Relaxed surfaces of CsMo30P24Sb12 (Pm)

Miller indices refer to the conventional cell with roughly a = 5.6 Å, b = 9.7 Å, c = 23.6 Å, beta = 94.5°. A slab's termination, or an adsorbate's site, needn't be the most stable one. Unless it was free, the lattice is the bulk crystal's, which may come from another functional.

A (001) slab (2 Cs, 60 Mo, 48 P and 24 Sb atoms), relaxed in r2SCAN+rVV10 with the first 108 atoms held:
134
Lattice="9.7071 0 0 0 11.2134 0 0 0 39.9362" pbc="T T F"
Mo 0 1.829 13.667
Mo 3.242 1.83 13.659
Mo 6.465 1.83 13.659
Mo 1.624 4.628 13.665
Mo 4.854 4.63 13.658
Mo 8.083 4.628 13.665
Mo 0 7.436 13.667
Mo 3.242 7.437 13.659
Mo 6.465 7.437 13.659
Mo 1.624 10.234 13.665
Mo 4.854 10.237 13.658
Mo 8.083 10.234 13.665
P 1.622 0.894 15.205
P 4.854 0.891 15.203
P 8.086 0.894 15.205
P 0 3.7 15.207
P 3.239 3.697 15.205
P 6.468 3.697 15.205
P 1.622 6.501 15.205
P 4.854 6.498 15.203
P 8.086 6.501 15.205
P 0 9.306 15.207
P 3.239 9.304 15.205
P 6.468 9.304 15.205
Mo 0 1.828 16.816
Mo 3.237 1.828 16.816
Mo 6.47 1.828 16.816
Mo 1.619 4.631 16.817
Mo 4.854 4.631 16.817
Mo 8.088 4.631 16.817
Mo 0 7.434 16.816
Mo 3.237 7.434 16.816
Mo 6.47 7.434 16.816
Mo 1.619 10.238 16.817
Mo 4.854 10.238 16.817
Mo 8.088 10.238 16.817
P 1.618 0.893 18.395
P 4.854 0.893 18.397
P 8.089 0.893 18.395
P 0 3.697 18.395
P 3.235 3.696 18.397
P 6.472 3.696 18.397
P 1.618 6.5 18.395
P 4.854 6.5 18.397
P 8.089 6.5 18.395
P 0 9.303 18.395
P 3.235 9.303 18.397
P 6.472 9.303 18.397
Mo 0 1.828 19.984
Mo 3.235 1.828 19.984
Mo 6.472 1.828 19.984
Mo 1.617 4.631 19.984
Mo 4.854 4.631 19.984
Mo 8.09 4.631 19.984
Mo 0 7.434 19.984
Mo 3.235 7.435 19.984
Mo 6.472 7.435 19.984
Mo 1.617 10.238 19.984
Mo 4.854 10.238 19.984
Mo 8.09 10.238 19.984
P 1.618 0.893 21.573
P 4.854 0.893 21.571
P 8.089 0.893 21.573
P 0 3.697 21.574
P 3.235 3.696 21.572
P 6.472 3.696 21.572
P 1.618 6.5 21.573
P 4.854 6.5 21.571
P 8.089 6.5 21.573
P 0 9.303 21.574
P 3.235 9.303 21.572
P 6.472 9.303 21.572
Mo 0 1.828 23.153
Mo 3.237 1.827 23.151
Mo 6.47 1.827 23.151
Mo 1.619 4.631 23.153
Mo 4.854 4.631 23.151
Mo 8.088 4.631 23.153
Mo 0 7.435 23.153
Mo 3.237 7.434 23.151
Mo 6.47 7.434 23.151
Mo 1.619 10.238 23.153
Mo 4.854 10.237 23.151
Mo 8.088 10.238 23.153
P 1.62 0.895 24.764
P 4.854 0.89 24.763
P 8.087 0.895 24.764
P 0 3.7 24.763
P 3.239 3.696 24.763
P 6.468 3.696 24.763
P 1.62 6.502 24.764
P 4.854 6.496 24.763
P 8.087 6.502 24.764
P 0 9.307 24.763
P 3.239 9.303 24.763
P 6.468 9.303 24.763
Mo 0 1.83 26.303
Mo 3.243 1.829 26.306
Mo 6.464 1.829 26.306
Mo 1.625 4.629 26.305
Mo 4.854 4.629 26.311
Mo 8.082 4.629 26.305
Mo 0 7.437 26.303
Mo 3.243 7.436 26.306
Mo 6.464 7.436 26.306
Mo 1.625 10.236 26.305
Mo 4.854 10.236 26.311
Mo 8.082 10.236 26.305
Cs 0 11.17 8.374
Sb 1.629 0.899 11.618
Sb 4.854 0.896 11.571
Sb 8.078 0.899 11.618
Sb 0 3.697 11.582
Sb 3.24 3.703 11.57
Sb 6.467 3.703 11.57
Sb 1.62 6.493 11.577
Sb 4.854 6.503 11.565
Sb 8.087 6.493 11.577
Sb 0 9.287 11.618
Sb 3.237 9.3 11.573
Sb 6.47 9.3 11.573
Sb 1.622 0.898 28.392
Sb 4.854 0.895 28.401
Sb 8.085 0.898 28.392
Sb 0 3.695 28.387
Sb 3.239 3.69 28.399
Sb 6.468 3.69 28.399
Sb 1.633 6.491 28.351
Sb 4.854 6.498 28.397
Sb 8.074 6.491 28.351
Sb 0 9.323 28.351
Sb 3.237 9.304 28.394
Sb 6.47 9.304 28.394
Cs 0 7.44 31.568

A (13-1) slab (4 Cs, 120 Mo, 96 P and 48 Sb atoms), relaxed in r2SCAN+rVV10 with the first 122 atoms held:
268
Lattice="19.4202 0 0 -3.2729 23.6318 0 0 0 26.8841" pbc="T T F"
P -0.005 5.361 11.279
P 3.234 5.361 11.279
P 6.474 5.361 11.28
P 9.71 5.362 11.283
P 12.945 5.361 11.285
P 16.177 5.362 11.284
P -0.003 2.18 11.537
P 3.234 2.182 11.537
P 6.471 2.182 11.537
P 9.707 2.182 11.537
P 12.943 2.18 11.537
P 16.181 2.179 11.537
Cs 4.833 12.398 11.666
P -0.039 22.646 11.791
P 3.198 22.645 11.791
P 6.434 22.646 11.791
P 9.671 22.647 11.791
P 12.908 22.647 11.791
P 16.144 22.647 11.791
P -0.04 19.465 12.042
P 3.2 19.467 12.044
P 6.437 19.466 12.048
P 9.673 19.466 12.049
P 12.906 19.464 12.047
P 16.143 19.465 12.043
Mo 1.61 6.972 12.084
Mo 4.854 6.971 12.089
Mo 8.091 6.973 12.097
Mo 11.33 6.974 12.095
Mo 14.56 6.979 12.09
Mo 17.796 6.973 12.083
Mo 1.615 3.831 12.34
Mo 4.852 3.831 12.341
Mo 8.09 3.831 12.343
Mo 11.326 3.829 12.343
Mo 14.562 3.829 12.342
Mo 17.798 3.829 12.341
Sb 9.675 15.839 12.339
Sb 12.911 15.834 12.335
Sb 16.145 15.838 12.332
Sb -0.043 15.875 12.324
Sb 3.189 15.878 12.339
Sb 6.44 15.876 12.342
Mo 1.616 0.673 12.596
Mo 4.852 0.672 12.595
Mo 8.088 0.672 12.594
Mo 11.325 0.672 12.594
Mo 14.562 0.672 12.595
Mo 17.799 0.672 12.596
Mo -1.658 21.147 12.847
Mo 1.579 21.146 12.848
Mo 4.816 21.147 12.849
Mo 8.053 21.146 12.85
Mo 11.289 21.147 12.848
Mo 14.525 21.146 12.847
Mo -1.664 18.005 13.096
Mo 1.58 18.007 13.099
Mo 4.816 18.006 13.107
Mo 8.058 18 13.105
Mo 11.288 17.998 13.101
Mo 14.525 17.999 13.094
Sb 1.625 9.174 13.782
Sb 4.855 9.177 13.801
Sb 8.087 9.212 13.79
Sb 11.325 9.216 13.784
Sb 14.557 9.212 13.783
Sb 17.788 9.175 13.777
P 1.617 5.585 14.074
P 4.854 5.586 14.077
P 8.089 5.585 14.079
P 11.321 5.586 14.077
P 14.559 5.585 14.072
P 17.799 5.585 14.072
P 1.615 2.406 14.33
P 4.851 2.406 14.33
P 8.087 2.404 14.33
P 11.324 2.403 14.331
P 14.561 2.404 14.331
P 17.798 2.406 14.331
Cs -0.023 12.622 14.459
P -1.659 22.869 14.584
P 1.578 22.87 14.584
P 4.815 22.871 14.584
P 8.052 22.871 14.584
P 11.288 22.871 14.585
P 14.525 22.87 14.584
P -1.656 19.691 14.838
P 1.581 19.69 14.842
P 4.817 19.69 14.842
P 8.05 19.688 14.841
P 11.287 19.689 14.836
P 14.524 19.689 14.836
Mo -0.002 7.195 14.882
Mo 3.235 7.197 14.891
Mo 6.474 7.198 14.889
Mo 9.704 7.203 14.884
Mo 12.94 7.197 14.876
Mo 16.174 7.196 14.878
Mo -0.004 4.055 15.135
Mo 3.234 4.055 15.136
Mo 6.47 4.053 15.137
Mo 9.706 4.053 15.136
Mo 12.942 4.053 15.134
Mo 16.179 4.055 15.134
Sb -1.668 16.102 15.132
Sb 1.584 16.1 15.136
Sb 4.819 16.063 15.132
Sb 8.055 16.058 15.129
Sb 11.289 16.062 15.125
Sb 14.521 16.099 15.118
Mo -0.004 0.896 15.389
Mo 3.232 0.896 15.388
Mo 6.469 0.896 15.388
Mo 9.706 0.896 15.388
Mo 12.943 0.896 15.389
Mo 16.18 0.897 15.389
Mo -0.04 21.371 15.643
Mo 3.197 21.37 15.643
Mo 6.433 21.371 15.642
Mo 9.669 21.37 15.64
Mo 12.906 21.371 15.64
Mo 16.143 21.37 15.642
Sb 1.612 8.629 8.211
Sb 4.849 8.624 8.207
Sb 8.09 8.628 8.204
Sb 11.325 8.634 8.21
Sb 14.567 8.632 8.214
Sb 17.8 8.624 8.208
Sb 11.286 16.953 8.243
P 4.855 5.103 8.45
P 1.613 5.106 8.451
P 8.095 5.111 8.454
P 11.321 5.118 8.457
P 14.558 5.117 8.462
P 17.8 5.118 8.456
P 1.613 1.948 8.711
P 8.091 1.949 8.712
P 11.325 1.948 8.711
P 4.853 1.95 8.706
P 14.562 1.959 8.714
P 17.798 1.951 8.71
P 11.289 22.448 8.935
P -1.656 22.411 8.965
P 1.578 22.413 8.971
P 4.813 22.411 8.965
P 8.052 22.424 8.962
P 14.527 22.423 8.963
P -1.686 19.228 9.242
P 4.846 19.238 9.236
P 1.581 19.251 9.233
P 8.086 19.265 9.233
P 11.288 19.255 9.221
P 14.489 19.26 9.235
Mo 3.235 6.659 9.343
Mo 6.473 6.663 9.344
Mo 0 6.668 9.352
Mo 9.708 6.675 9.358
Mo 12.939 6.672 9.357
Mo 16.178 6.668 9.354
Sb 4.86 15.767 9.544
Mo -0.004 3.588 9.609
Mo 3.234 3.586 9.609
Mo 6.472 3.588 9.609
Mo 9.707 3.592 9.612
Mo 12.942 3.592 9.613
Mo 16.182 3.59 9.614
Sb -1.705 15.719 9.615
Sb 1.586 15.706 9.648
Sb 8.2 15.695 9.612
Sb 14.375 15.706 9.592
Mo -0.006 0.448 9.86
Mo 3.232 0.45 9.86
Mo 9.709 0.45 9.861
Mo 6.473 0.45 9.86
Mo 12.946 0.45 9.866
Mo 16.179 0.45 9.866
Mo -0.047 20.937 10.118
Mo 3.202 20.938 10.117
Mo 6.44 20.939 10.119
Mo 9.673 20.946 10.103
Mo 12.906 20.945 10.101
Mo 16.141 20.937 10.119
Cs 11.359 12.724 10.182
Mo 6.483 17.836 10.363
Mo 9.66 17.845 10.371
Mo 12.911 17.843 10.374
Mo 16.098 17.83 10.365
Mo -0.045 17.853 10.357
Mo 3.204 17.858 10.357
Sb -0.013 9.03 10.879
Sb 3.219 8.987 10.871
Sb 6.485 8.991 10.875
Sb 9.71 9.013 10.894
Sb 12.95 9.009 10.895
Sb 16.18 9.037 10.867
Mo -0.037 18.199 15.919
Mo 3.203 18.191 15.906
Mo 6.442 18.192 15.905
Mo 9.678 18.187 15.903
Mo 12.894 18.194 15.911
Mo 16.131 18.199 15.909
Cs 12.923 12.46 15.952
Sb 9.856 9.648 16.729
Sb 16.06 9.634 16.704
Sb 6.48 9.7 16.748
Sb 3.218 9.673 16.774
P 12.945 5.765 16.858
Sb -0.014 9.664 16.892
P -0.023 5.842 16.98
P 3.238 5.845 16.992
P 6.492 5.858 16.99
P 9.76 5.877 16.974
P 16.117 5.874 16.966
P 9.71 2.636 17.148
P 16.172 2.634 17.146
Mo 1.601 7.477 17.149
Mo 4.86 7.499 17.138
Mo 8.118 7.534 17.104
Mo 17.774 7.505 17.12
P -0.021 2.648 17.162
P 3.236 2.642 17.157
P 6.488 2.647 17.159
P 12.941 2.632 17.173
Mo 11.455 7.506 17.21
Mo 14.429 7.518 17.197
P -0.039 23.104 17.412
P 3.201 23.102 17.411
P 6.431 23.094 17.409
P 9.669 23.093 17.415
P 12.906 23.094 17.411
P 16.142 23.104 17.41
Mo 1.61 4.295 17.635
Mo 4.863 4.299 17.637
Mo 8.115 4.313 17.637
Mo 17.767 4.311 17.633
Mo 11.321 4.277 17.665
Mo 14.561 4.275 17.669
P 3.195 19.898 17.746
P 6.431 19.897 17.748
P 9.665 19.894 17.743
P 16.149 19.904 17.745
P -0.041 19.906 17.762
P 12.911 19.9 17.752
Mo 1.612 1.109 17.906
Mo 4.857 1.108 17.907
Mo 8.094 1.102 17.914
Mo 11.321 1.092 17.91
Mo 14.562 1.092 17.912
Mo 17.792 1.101 17.912
Mo 1.581 21.543 18.149
Mo 4.814 21.536 18.15
Mo 8.05 21.535 18.147
Mo 11.286 21.531 18.144
Mo 14.527 21.54 18.148
Sb -0.037 16.074 18.169
Sb 3.191 16.075 18.173
Sb 6.429 16.064 18.154
Sb 9.676 16.076 18.169
Sb 12.907 16.089 18.174
Sb 16.143 16.077 18.163
Mo -1.655 18.294 18.173
Mo 1.573 18.299 18.181
Mo 4.814 18.289 18.166
Mo 8.047 18.285 18.165
Mo 11.289 18.302 18.182
Mo 14.532 18.3 18.18
Mo -1.659 21.545 18.151
Sb 12.936 9.423 18.369

A (001) slab (1 Cs, 30 Mo, 24 P and 12 Sb atoms), relaxed in r2SCAN+rVV10 with the first 42 atoms held:
67
Lattice="5.6067 0 0 0 9.7071 0 0 0 36.5643" pbc="T T F"
Mo 3.779 0 13.444
Mo 0.976 1.619 13.445
Mo 3.779 3.237 13.444
Mo 0.976 4.854 13.445
Mo 3.779 6.47 13.444
Mo 0.976 8.088 13.445
P 1.91 0 15.023
P 4.713 1.618 15.023
P 1.91 3.235 15.025
P 4.714 4.854 15.025
P 1.91 6.472 15.025
P 4.713 8.089 15.023
Mo 3.779 0 16.612
Mo 0.975 1.617 16.612
Mo 3.779 3.235 16.612
Mo 0.975 4.854 16.612
Mo 3.779 6.472 16.612
Mo 0.975 8.09 16.612
P 1.91 0 18.202
P 4.713 1.618 18.201
P 1.91 3.235 18.2
P 4.714 4.854 18.199
P 1.91 6.472 18.2
P 4.713 8.089 18.201
Mo 3.778 0 19.781
Mo 0.975 1.619 19.781
Mo 3.779 3.237 19.779
Mo 0.976 4.854 19.779
Mo 3.779 6.47 19.779
Mo 0.975 8.088 19.781
P 1.907 0 21.391
P 4.711 1.62 21.392
P 1.91 3.239 21.391
P 4.717 4.854 21.391
P 1.91 6.468 21.391
P 4.711 8.087 21.392
Mo 3.776 0 22.931
Mo 0.977 1.625 22.933
Mo 3.777 3.243 22.934
Mo 0.978 4.854 22.939
Mo 3.777 6.464 22.934
Mo 0.977 8.082 22.933
Sb 1.91 0 8.187
Sb 4.714 1.617 8.186
Sb 1.91 3.235 8.186
Sb 4.714 4.854 8.186
Sb 1.91 6.472 8.186
Sb 4.714 8.09 8.186
Mo 3.779 0 10.291
Mo 0.975 1.618 10.291
Mo 3.779 3.236 10.29
Mo 0.976 4.854 10.289
Mo 3.779 6.471 10.29
Mo 0.975 8.089 10.291
P 1.91 0 11.829
P 4.713 1.618 11.829
P 1.91 3.236 11.829
P 4.714 4.854 11.829
P 1.91 6.471 11.829
P 4.713 8.089 11.829
Sb 1.885 0 24.965
Sb 4.721 1.643 24.967
Sb 1.916 3.24 25.016
Sb 4.714 4.854 25.02
Sb 1.916 6.467 25.016
Sb 4.721 8.064 24.967
Cs 3.779 0 28.061

A (100) slab (2 Cs, 60 Mo, 48 P and 24 Sb atoms), relaxed in r2SCAN+rVV10 with the first 55 atoms held:
134
Lattice="9.7071 0 0 0 23.627 0 0 0 26.843" pbc="T T F"
Mo 1.617 22.977 11.477
Mo 4.854 22.977 11.477
Mo 8.09 22.977 11.477
Mo 1.619 2.509 11.722
Mo 4.854 2.507 11.722
Mo 8.088 2.509 11.722
Sb 0 14.55 11.771
Sb 3.24 14.512 11.755
Sb 6.467 14.512 11.755
Mo 1.625 5.651 11.968
Mo 4.854 5.657 11.969
Mo 8.082 5.651 11.968
P 0 18.142 12.036
P 3.239 18.139 12.039
P 6.468 18.139 12.039
P 0 21.32 12.286
P 3.235 21.322 12.286
P 6.472 21.322 12.286
P 0 0.862 12.531
P 3.235 0.86 12.532
P 6.472 0.86 12.532
P 0 4.042 12.775
P 3.239 4.042 12.779
P 6.468 4.042 12.779
Sb 0 7.633 13.045
Sb 3.239 7.669 13.063
Sb 6.468 7.669 13.063
Mo 0 16.461 13.782
Mo 3.242 16.454 13.78
Mo 6.465 16.454 13.78
Mo 0 19.601 14.027
Mo 3.237 19.601 14.027
Mo 6.47 19.601 14.027
Mo 0 22.76 14.272
Mo 3.235 22.759 14.272
Mo 6.472 22.759 14.272
Mo 0 2.292 14.516
Mo 3.237 2.29 14.517
Mo 6.47 2.29 14.517
Sb 4.854 14.291 14.548
Sb 1.628 14.332 14.554
Sb 8.079 14.332 14.554
Mo 0 5.433 14.758
Mo 3.243 5.436 14.759
Mo 6.464 5.436 14.759
P 1.622 17.923 14.833
P 4.854 17.92 14.836
P 8.086 17.923 14.833
P 1.618 21.103 15.081
P 4.854 21.105 15.081
P 8.089 21.103 15.081
Cs 0 10.858 15.204
P 1.618 0.645 15.326
P 4.854 0.642 15.326
P 8.089 0.645 15.326
Sb 1.624 14.586 8.603
Sb 8.083 14.586 8.603
Sb 4.854 14.541 8.738
Mo 0 16.781 8.668
Mo 3.238 16.764 8.679
Mo 6.469 16.764 8.679
Mo 0 19.988 8.711
Mo 3.239 19.991 8.708
Mo 6.468 19.991 8.708
Mo 0 23.173 8.949
Mo 3.235 23.175 8.949
Mo 6.472 23.175 8.949
P 1.623 18.362 9.12
P 4.854 18.36 9.137
P 8.084 18.362 9.12
Mo 0 2.728 9.215
Mo 3.236 2.723 9.212
Mo 6.471 2.723 9.212
P 1.619 21.544 9.451
P 4.854 21.546 9.452
P 8.088 21.544 9.451
P 1.617 1.077 9.706
P 4.854 1.076 9.705
P 8.09 1.077 9.706
Mo 0 5.901 9.691
Mo 3.247 5.902 9.696
Mo 6.46 5.902 9.696
Cs 0 11.371 9.794
P 1.622 4.265 9.881
P 4.854 4.256 9.885
P 8.085 4.265 9.881
Sb 4.854 8.101 10.042
Sb 1.643 8.054 10.053
Sb 8.064 8.054 10.053
Mo 1.623 16.639 10.948
Mo 8.084 16.639 10.948
Mo 4.854 16.639 10.966
Mo 1.619 19.811 11.21
Mo 4.854 19.814 11.211
Mo 8.088 19.811 11.21
P 1.62 3.811 15.481
P 4.854 3.807 15.485
P 8.087 3.811 15.481
Sb 1.634 7.471 15.962
Sb 4.854 7.515 15.964
Sb 8.073 7.471 15.962
Mo 1.622 16.326 16.527
Mo 4.854 16.315 16.522
Mo 8.085 16.326 16.527
Mo 1.621 19.408 16.759
Mo 4.854 19.407 16.757
Mo 8.086 19.408 16.759
Mo 1.617 22.549 17.006
Mo 4.854 22.549 17.007
Mo 8.09 22.549 17.006
Mo 1.619 2.064 17.223
Mo 4.854 2.063 17.224
Mo 8.088 2.064 17.223
Sb 0 14.227 17.348
Sb 3.233 14.171 17.26
Sb 6.474 14.171 17.26
Mo 1.618 5.122 17.439
Mo 4.854 5.129 17.434
Mo 8.089 5.122 17.439
P 0 17.723 17.659
P 3.239 17.717 17.659
P 6.468 17.717 17.659
P 0 20.884 17.905
P 3.236 20.886 17.907
P 6.471 20.886 17.907
P 0 0.437 18.145
P 3.235 0.435 18.145
P 6.472 0.435 18.145
P 0 3.59 18.356
P 3.238 3.591 18.356
P 6.469 3.591 18.356
Sb 0 7.065 18.61
Sb 3.238 7.069 18.61
Sb 6.469 7.069 18.61

A (110) slab (3 Cs, 90 Mo, 72 P and 36 Sb atoms), relaxed in r2SCAN+rVV10 with the first 79 atoms held:
201
Lattice="11.2099 0 0 0.9142 23.6093 0 0 0 30.7891" pbc="T T F"
Mo 2.791 5.547 12.271
Mo 8.41 5.548 12.275
Sb 0.925 7.639 12.414
Sb 6.545 7.602 12.421
Sb 10.253 14.338 12.896
Sb 4.641 14.381 12.911
Mo 0.905 16.431 13.034
Mo 6.518 16.437 13.046
P 4.648 17.975 13.141
P 10.25 17.971 13.145
Mo 0.908 19.581 13.25
Mo 6.516 19.581 13.252
P 4.646 21.156 13.357
P 10.251 21.158 13.357
Mo 0.91 22.741 13.464
Mo 6.514 22.742 13.463
P 3.732 0.719 13.57
P 9.337 0.715 13.57
Mo 5.602 2.294 13.676
Mo 11.204 2.292 13.675
P 3.734 3.901 13.781
P 9.335 3.9 13.787
Mo 5.606 5.438 13.892
Mo 11.199 5.44 13.882
Sb 3.738 7.494 14.015
Sb 9.337 7.534 14.027
Sb 7.453 14.234 14.514
Sb 1.835 14.272 14.51
Mo 3.712 16.33 14.653
Mo 9.316 16.321 14.655
P 1.84 17.865 14.755
P 7.451 17.865 14.759
Mo 3.711 19.472 14.866
Mo 9.316 19.473 14.866
P 1.843 21.048 14.972
P 7.448 21.049 14.972
Mo 3.711 22.633 15.078
Mo 9.316 22.633 15.078
P 0.929 0.609 15.185
P 6.533 0.608 15.185
Mo 2.797 2.185 15.29
Mo 8.402 2.183 15.291
P 0.928 3.793 15.396
P 6.537 3.792 15.401
Mo 2.798 5.329 15.5
Mo 8.401 5.336 15.504
Sb 0.915 7.386 15.636
Sb 6.535 7.421 15.647
Cs 2.786 10.758 15.886
Sb 10.248 14.126 16.124
Sb 4.654 14.163 16.135
Mo 0.901 16.22 16.269
Mo 6.52 16.214 16.27
P 4.649 17.756 16.374
P 10.247 17.756 16.371
Mo 0.907 19.364 16.48
Mo 6.515 19.364 16.481
P 4.645 20.939 16.586
P 10.25 20.941 16.587
Mo 0.909 22.525 16.693
Mo 6.513 22.524 16.692
P 3.73 0.501 16.799
P 9.336 0.499 16.8
Mo 5.6 2.075 16.906
Mo 11.203 2.077 16.904
P 3.734 3.684 17.013
P 9.332 3.684 17.012
Mo 5.606 5.223 17.119
Mo 11.197 5.222 17.115
Sb 3.741 7.277 17.265
Sb 9.331 7.313 17.258
Sb 7.449 14.013 17.74
Sb 1.837 14.055 17.755
Mo 3.714 16.111 17.89
Mo 9.311 16.106 17.878
P 1.843 17.65 17.985
P 7.446 17.646 17.989
Mo 3.711 19.256 18.096
Mo 9.314 19.255 18.094
Sb 5.832 14.662 8.295
P 7.462 18.26 8.302
P 2.04 18.037 8.358
P 1.765 21.435 8.447
P 7.325 21.482 8.414
P 0.641 3.992 8.54
P 6.258 4.003 8.554
Mo 3.573 19.9 8.631
P 0.934 1.018 8.726
P 6.548 1.029 8.736
Mo 9.173 19.929 8.656
Sb 6.767 7.811 8.91
Mo 3.749 16.384 8.927
Mo 3.6 22.987 8.861
Mo 9.2 22.98 8.871
Sb 1.121 7.826 8.957
Mo 9.054 16.472 8.961
Mo 2.653 2.608 9.077
Mo 8.267 2.629 9.08
Mo 2.29 5.477 9.427
Mo 7.932 5.485 9.432
Sb 10.548 14.319 9.706
Mo 0.928 16.638 9.892
Mo 6.435 16.771 9.86
P 10.317 18.221 9.866
P 4.654 18.288 9.995
Mo 0.957 19.781 10.054
Mo 6.566 19.82 10.075
Sb 2.488 14.324 10.216
P 4.674 21.352 10.165
P 10.298 21.352 10.162
P 3.759 0.914 10.336
P 9.362 0.922 10.331
Mo 0.945 22.935 10.267
Mo 6.555 22.933 10.283
Mo 5.632 2.492 10.479
Mo 11.242 2.488 10.477
Sb 3.721 7.654 10.513
Sb 9.336 7.712 10.528
P 3.802 4.073 10.587
P 9.418 4.071 10.6
Mo 5.753 5.58 10.593
Mo 11.342 5.595 10.614
Cs 5.402 11.155 10.647
Sb 7.396 14.493 11.012
Mo 9.334 16.531 11.386
Mo 3.691 16.571 11.434
P 1.832 18.039 11.569
P 7.467 18.096 11.593
Mo 9.333 19.674 11.644
Mo 3.682 19.692 11.683
P 1.836 21.257 11.754
P 7.476 21.258 11.767
Mo 3.719 22.842 11.863
Mo 9.331 22.844 11.855
P 0.945 0.81 11.973
P 6.551 0.817 11.975
Mo 2.802 2.389 12.074
Mo 8.409 2.387 12.078
P 0.941 3.996 12.208
P 6.551 4 12.208
P 1.857 20.833 18.182
P 7.46 20.839 18.186
Mo 3.723 22.41 18.302
Mo 9.33 22.413 18.299
P 0.948 0.383 18.391
P 6.548 0.379 18.393
Mo 2.804 1.957 18.503
Mo 8.403 1.96 18.5
P 0.939 3.576 18.593
P 6.539 3.574 18.595
Mo 2.788 5.12 18.769
Mo 8.379 5.13 18.751
Sb 0.919 7.142 18.994
Sb 6.523 7.176 19.05
Sb 4.879 13.678 19.496
Sb 10.21 13.887 19.494
Mo 0.855 15.983 19.523
Mo 6.492 15.999 19.534
P 4.714 17.636 19.53
P 10.318 17.63 19.509
Mo 0.96 19.164 19.672
Mo 6.56 19.173 19.692
P 4.683 20.731 19.806
P 10.293 20.732 19.805
Mo 0.955 22.296 19.884
Mo 6.552 22.298 19.885
P 3.759 0.272 20.033
P 9.364 0.273 20.025
Mo 5.633 1.837 20.109
Mo 11.232 1.84 20.099
P 3.793 3.411 20.213
P 9.404 3.431 20.187
Mo 5.728 4.885 20.43
Mo 11.349 4.895 20.434
Mo 3.661 15.819 20.564
Sb 3.707 6.982 20.817
Sb 9.342 6.973 20.802
Mo 9.238 16.049 20.809
Cs 11.215 10.438 20.972
Mo 9.2 19.048 21.061
Mo 3.611 19.057 21.098
P 1.9 17.37 21.242
P 7.394 17.447 21.306
Mo 3.592 22.172 21.299
Mo 9.224 22.188 21.32
Mo 2.633 1.766 21.514
Mo 8.276 1.8 21.514
Sb 1.86 14.048 21.472
Sb 7.468 14.132 21.525
P 1.788 20.576 21.511
P 7.413 20.601 21.517
P 6.56 0.171 21.631
Mo 2.315 4.623 21.586
Mo 7.929 4.664 21.558
P 0.899 0.154 21.658
P 0.62 3.048 22.232
P 6.258 3.075 22.229
Sb 6.7 6.917 22.336
Sb 1.141 6.854 22.434
Sb 5.555 16.09 22.447
Sb 11.296 16.064 22.484
